Relaxed point defects in La3YO6 (Ia-3)

Each is one defect in a periodic cell, named by the atoms that it adds and removes. Nearby atoms may have rearranged, and its site needn't be the most stable one. Unless it was free, the lattice is the bulk crystal's, which may come from another functional.

One O vacancy (La24O47Y8, charge +2), relaxed in r2SCAN:
79
Lattice="0 0 -11.1918 0 11.1918 0 11.1918 0 0" pbc="T T T"
Y 5.603 0.001 -11.179
La 8.384 2.432 -11.187
Y 0.013 5.612 -11.167
La 2.809 8.719 -11.158
O 9.697 9.782 -10.156
O 4.071 1.414 -10.124
O 7.121 4.18 -10.14
O 1.511 7.005 -10.122
O 10.135 1.499 -9.776
O 1.075 4.071 -9.761
O 6.668 7.103 -9.777
O 4.509 9.703 -9.76
O 7.011 1.063 -9.704
O 4.181 4.532 -9.688
O 9.781 6.658 -9.689
O 1.41 10.153 -9.665
La 5.614 2.819 -8.782
La 0.001 8.366 -8.78
La 2.453 5.603 -8.389
La 8.05 5.59 -8.397
La 3.139 11.188 -8.39
La 8.707 11.176 -8.442
La 5.582 8.387 -8.052
La 0.003 2.789 -8.011
O 9.785 4.506 -7.095
O 4.167 6.679 -7.085
O 10.082 9.619 -7.053
O 6.998 10.124 -7.096
O 4.553 1.536 -7.033
O 6.66 4.084 -7.014
O 1.071 7.12 -7.008
O 1.422 1.092 -6.879
O 9.673 1.354 -6.668
O 7.098 7.006 -6.672
O 4.08 9.798 -6.668
O 1.528 4.178 -6.649
Y 11.071 10.999 -5.759
La 2.984 2.535 -5.71
La 8.38 3.132 -5.604
Y 0.014 5.607 -5.599
Y 5.609 5.616 -5.596
La 2.801 8.066 -5.596
La 8.333 8.707 -5.584
Y 5.609 11.175 -5.603
O 7.063 1.418 -4.521
O 4.111 4.211 -4.53
O 9.679 6.997 -4.523
O 1.485 9.916 -4.506
O 10.205 4.005 -4.189
O 4.522 7.123 -4.179
O 6.642 9.691 -4.179
O 4.073 1.143 -4.099
O 7.042 4.524 -4.093
O 1.415 6.713 -4.082
O 9.758 10.132 -4.134
La 5.602 2.824 -3.126
La 11.184 8.409 -3.137
La 8.027 0.006 -2.801
La 3.149 5.625 -2.793
La 8.75 5.605 -2.813
La 2.558 11.114 -2.716
La 5.619 8.367 -2.441
La 11.139 2.894 -2.334
O 9.79 1.09 -1.529
O 1.405 4.543 -1.498
O 7.033 6.649 -1.522
O 4.183 10.112 -1.505
O 6.656 1.504 -1.414
O 4.518 4.107 -1.418
O 10.127 7.1 -1.422
O 1.105 9.675 -1.402
O 1.528 1.437 -1.224
O 9.725 4.155 -1.072
O 4.097 7.021 -1.065
O 7.1 9.779 -1.069
La 2.813 3.16 -0.003
Y 5.603 5.602 0
La 8.392 8.039 -0.008
Y 11.189 11.184 -0.003

One O vacancy (La24O47Y8), loosely relaxed in r2SCAN:
79
Lattice="0 0 -11.1918 0 11.1918 0 11.1918 0 0" pbc="T T T"
Y 5.598 0.011 -11.19
Y 0.002 5.613 -11.173
O 4.083 1.421 -10.125
O 7.104 4.179 -10.124
O 1.509 7.023 -10.122
O 9.688 9.777 -10.138
O 10.12 1.511 -9.777
O 1.063 4.093 -9.763
O 6.668 7.096 -9.774
O 4.524 9.688 -9.777
O 7.006 1.073 -9.696
O 4.177 4.549 -9.699
O 9.776 6.671 -9.673
O 1.417 10.135 -9.677
La 0.005 8.387 -8.758
La 5.588 2.813 -8.743
La 2.451 5.597 -8.387
La 8.049 5.584 -8.39
La 3.156 11.187 -8.389
La 8.715 11.185 -8.427
La 5.59 8.38 -8.05
La 0.005 2.788 -8.029
O 9.784 4.518 -7.081
O 4.172 6.668 -7.091
O 7.015 10.095 -7.115
O 1.425 1.082 -7.031
O 4.597 1.447 -7.041
O 6.677 4.077 -7.007
O 1.069 7.113 -7.001
O 10.116 9.668 -7.03
O 9.658 1.385 -6.703
O 1.51 4.186 -6.657
O 7.105 6.999 -6.671
O 4.086 9.759 -6.67
La 2.9 2.534 -5.694
Y 11.123 11.113 -5.691
La 8.409 3.132 -5.578
Y 0.009 5.585 -5.575
Y 5.608 5.595 -5.595
La 2.8 8.052 -5.588
La 8.376 8.72 -5.597
Y 5.603 11.175 -5.602
O 7.104 1.405 -4.526
O 4.12 4.191 -4.548
O 9.688 7.011 -4.525
O 1.502 9.859 -4.526
O 4.527 7.106 -4.178
O 6.677 9.665 -4.178
O 4.184 1.048 -4.119
O 10.116 4.093 -4.135
O 7.02 4.522 -4.083
O 1.421 6.686 -4.077
O 9.765 10.113 -4.12
La 5.591 2.787 -3.152
La 0.004 8.413 -3.146
La 8.055 0.004 -2.807
La 3.143 5.585 -2.803
La 8.738 5.612 -2.798
La 2.507 11.185 -2.79
La 11.166 2.864 -2.374
La 5.597 8.391 -2.448
O 9.78 1.082 -1.505
O 1.403 4.56 -1.469
O 7.009 6.674 -1.511
O 4.179 10.147 -1.506
O 6.664 1.507 -1.421
O 4.535 4.095 -1.419
O 10.122 7.125 -1.413
O 1.078 9.692 -1.419
O 1.505 1.426 -1.087
O 4.083 7.018 -1.07
O 7.101 9.781 -1.066
O 9.679 4.198 -1.048
Y 0.007 0.011 -0.004
La 8.385 2.45 0.001
La 2.798 3.154 0
Y 5.593 5.598 -0.005
La 8.389 8.047 0.001
La 2.794 8.751 -0.004

One O vacancy (La24O47Y8, charge +1, atomic moments summing to 0.3 μB), loosely relaxed in r2SCAN:
79
Lattice="0 0 -11.1918 0 11.1918 0 11.1918 0 0" pbc="T T T"
Y 5.598 0.01 -11.187
La 8.385 2.446 -11.186
La 2.806 3.161 -11.188
Y 0.007 5.615 -11.172
La 2.801 8.739 -11.176
O 4.081 1.422 -10.121
O 7.11 4.183 -10.13
O 1.509 7.016 -10.121
O 9.69 9.783 -10.14
O 10.127 1.509 -9.776
O 1.071 4.087 -9.762
O 6.668 7.103 -9.774
O 4.52 9.698 -9.773
O 7.008 1.07 -9.697
O 4.181 4.538 -9.685
O 9.778 6.669 -9.681
O 1.414 10.143 -9.675
La 5.604 2.816 -8.758
La 0.004 8.383 -8.765
La 3.146 -0.001 -8.392
La 2.45 5.605 -8.385
La 8.049 5.592 -8.393
La 8.717 11.188 -8.427
La 5.587 8.39 -8.051
La 0.003 2.793 -8.023
O 9.787 4.518 -7.086
O 4.173 6.676 -7.09
O 7.007 10.118 -7.104
O 1.422 1.082 -6.989
O 4.55 1.516 -7.022
O 6.669 4.086 -7.01
O 1.07 7.116 -7.004
O 10.107 9.655 -7.032
O 9.672 1.379 -6.679
O 1.527 4.179 -6.653
O 7.101 7.008 -6.669
O 4.086 9.786 -6.669
La 2.913 2.51 -5.667
Y 11.106 11.069 -5.713
La 8.394 3.141 -5.592
Y 0.013 5.599 -5.586
Y 5.606 5.607 -5.596
La 2.803 8.061 -5.595
La 8.358 8.72 -5.589
Y 5.604 11.185 -5.598
O 7.091 1.416 -4.522
O 4.109 4.196 -4.54
O 9.686 7.009 -4.525
O 1.5 9.876 -4.514
O 10.15 4.064 -4.159
O 4.525 7.116 -4.178
O 6.658 9.684 -4.18
O 4.147 1.087 -4.102
O 7.026 4.529 -4.088
O 1.42 6.698 -4.081
O 9.764 10.124 -4.123
La 5.6 2.809 -3.14
La 11.189 8.411 -3.144
La 8.041 0.005 -2.802
La 3.15 5.608 -2.797
La 8.745 5.614 -2.805
La 2.515 11.163 -2.748
La 11.158 2.875 -2.359
La 5.607 8.385 -2.445
O 9.784 1.089 -1.515
O 1.407 4.552 -1.486
O 7.017 6.664 -1.513
O 4.173 10.135 -1.511
O 6.664 1.509 -1.417
O 4.525 4.102 -1.417
O 10.126 7.116 -1.416
O 1.092 9.689 -1.413
O 1.513 1.431 -1.127
O 9.7 4.18 -1.063
O 4.09 7.022 -1.067
O 7.096 9.783 -1.068
Y 0.001 0.005 -0.002
Y 5.598 5.603 0.001
La 8.39 8.046 -0.004

One O vacancy (La24O47Y8), relaxed in HSE06:
79
Lattice="0 0 -11.163 0 11.163 0 11.163 0 0" pbc="T T T"
Y 5.582 0.01 -11.16
La 8.363 2.44 -11.159
La 8.365 8.025 -11.157
La 2.787 8.727 -11.159
Y 11.162 5.601 -11.139
O 4.075 1.421 -10.091
O 7.081 4.169 -10.092
O 1.498 7.01 -10.082
O 9.666 9.75 -10.103
O 6.987 1.073 -9.673
O 10.09 1.502 -9.745
O 1.063 4.087 -9.73
O 4.164 4.528 -9.667
O 6.65 7.077 -9.744
O 4.507 9.67 -9.747
O 1.413 10.105 -9.651
O 9.744 6.66 -9.648
La 5.579 2.804 -8.725
La 0.001 8.366 -8.731
La 3.148 0 -8.365
La 2.44 5.587 -8.365
La 8.026 5.572 -8.365
La 8.695 11.153 -8.402
La 0.002 2.782 -8
La 5.575 8.363 -8.024
O 9.76 4.502 -7.056
O 4.161 6.658 -7.067
O 6.995 10.07 -7.089
O 1.416 1.08 -6.995
O 4.564 1.466 -7.014
O 6.664 4.072 -6.989
O 1.07 7.092 -6.98
O 10.078 9.646 -7.005
O 9.635 1.383 -6.687
O 7.081 6.984 -6.655
O 4.077 9.74 -6.656
O 1.514 4.172 -6.646
La 2.887 2.524 -5.653
Y 11.088 11.081 -5.668
La 8.389 3.127 -5.559
Y 0.013 5.57 -5.555
Y 5.597 5.583 -5.579
La 2.796 8.029 -5.572
La 8.349 8.697 -5.578
Y 5.586 11.149 -5.584
O 7.079 1.405 -4.506
O 4.127 4.179 -4.546
O 9.67 6.993 -4.507
O 1.494 9.839 -4.501
O 4.512 7.082 -4.16
O 6.653 9.649 -4.162
O 4.168 1.044 -4.113
O 10.091 4.089 -4.122
O 7.007 4.507 -4.072
O 1.42 6.677 -4.067
O 9.732 10.068 -4.105
La 5.575 2.783 -3.141
La 0.003 8.39 -3.135
La 2.49 0.005 -2.768
La 8.031 0.005 -2.797
La 3.132 5.559 -2.8
La 8.717 5.601 -2.787
La 11.145 2.859 -2.371
La 5.577 8.369 -2.434
O 9.749 1.089 -1.491
O 6.989 6.662 -1.499
O 4.157 10.121 -1.499
O 6.647 1.499 -1.416
O 4.523 4.09 -1.412
O 1.397 4.56 -1.448
O 10.092 7.104 -1.406
O 1.084 9.676 -1.413
O 1.487 1.423 -1.074
O 4.073 7.001 -1.069
O 7.074 9.755 -1.064
O 9.663 4.186 -1.047
Y 0.001 0.012 -0.001
La 2.79 3.153 0.001
Y 5.577 5.587 -0.002
